Relaxed surfaces of NbGaGe (Fdd2)

Miller indices refer to the conventional cell with roughly a = 9.1 Å, b = 5.0 Å, c = 8.6 Å. A slab's termination, or an adsorbate's site, needn't be the most stable one. Unless it was free, the lattice is the bulk crystal's, which may come from another functional.

A (100) slab with CO added as an adsorbate (CGa4Ge4Nb4O), relaxed in RPBE with the first 6 atoms held:
14
Lattice="5.0697 0 0 -2.4438 4.4418 0 0 0 21.5441" pbc="T T F"
Ga 1.289 3.889 6.029
Ge 1.262 0.538 6.072
Nb 3.68 2.221 6.32
Nb 1.436 2.237 8.204
Ge 3.856 0.68 8.433
Ga -1.103 3.76 8.476
Ga 0.114 1.517 10.565
Ge 2.638 2.921 10.621
Nb 2.642 0.013 10.793
Nb 2.62 4.44 12.829
Ge 0.086 2.775 12.937
Ga 2.581 1.645 13.031
C 2.659 4.263 14.964
O 2.681 4.163 16.12
